Relaxed surfaces of Sc2AsTe (R-3m)

Miller indices refer to the conventional cell with roughly a = 4.0 Å, c = 20.0 Å. A slab's termination, or an adsorbate's site, needn't be the most stable one. Unless it was free, the lattice is the bulk crystal's, which may come from another functional.

A (10-14) slab with Te2 beyond the crystal's formula (As8Sc16Te10), relaxed in r2SCAN:
34
Lattice="3.9817 0 0 0 16.219 0 0 0 26.5365" pbc="T T F"
Te 1.991 9.932 7.446
Te 1.991 2.06 7.531
As 1.991 5.996 7.621
Sc 0 4.116 7.728
Sc 0 7.904 7.769
Te 0 12.205 10.236
Sc 1.991 6.216 10.32
Sc 1.991 9.973 10.34
Sc 1.991 1.747 10.437
As 0 8.071 10.421
Sc 1.991 14.365 10.505
As 0 16.149 10.472
Te 0 3.994 10.553
Sc 0 8.266 13.077
As 1.991 10.079 13.197
Sc 0 0.138 13.271
As 1.991 1.94 13.34
Te 1.991 6.01 13.268
Sc 0 11.882 13.265
Te 1.991 14.119 13.268
Sc 0 3.754 13.46
Te 0 8.026 15.984
Sc 1.991 13.874 16.032
As 0 3.949 16.116
Sc 1.991 10.273 16.1
As 0 12.089 16.064
Sc 1.991 2.047 16.196
Sc 1.991 5.804 16.217
Te 0 16.033 16.3
Sc 0 4.115 18.768
Sc 0 7.903 18.809
As 1.991 6.024 18.916
Te 1.991 9.96 19.006
Te 1.991 2.087 19.091

A (10-14) slab with Sc2Te2 beyond the crystal's formula (As8Sc18Te10), relaxed in r2SCAN:
36
Lattice="3.9817 0 0 0 16.219 0 0 0 29.1025" pbc="T T F"
Te 0 7.831 7.313
Sc 1.991 5.992 7.872
Te 1.991 2.014 10.047
Te 1.991 10.238 10.122
As 1.991 14.25 10.22
Sc 0 4.211 10.32
As 1.991 6.09 10.425
Sc 0 7.992 10.354
Sc 0 12.449 10.435
Sc 0 16.074 10.588
Sc 1.991 14.412 12.982
Te 0 4.028 13.144
Sc 1.991 6.301 13.054
As 0 8.12 13.11
As 0 0 13.218
Sc 1.991 1.805 13.223
Sc 1.991 9.93 13.16
Te 0 12.163 13.205
Sc 0 0.134 15.943
Sc 0 8.259 15.88
As 1.991 10.065 15.884
Te 1.991 14.12 15.897
As 1.991 1.944 15.993
Sc 0 3.764 16.049
Te 1.991 6.036 15.958
Sc 0 11.872 16.12
Sc 1.991 10.21 18.515
Sc 1.991 2.073 18.749
As 0 3.974 18.678
Sc 1.991 13.834 18.667
Sc 1.991 5.854 18.782
As 0 12.034 18.883
Te 0 16.045 18.98
Te 0 8.05 19.055
Sc 0 4.073 21.23
Te 1.991 2.233 21.79
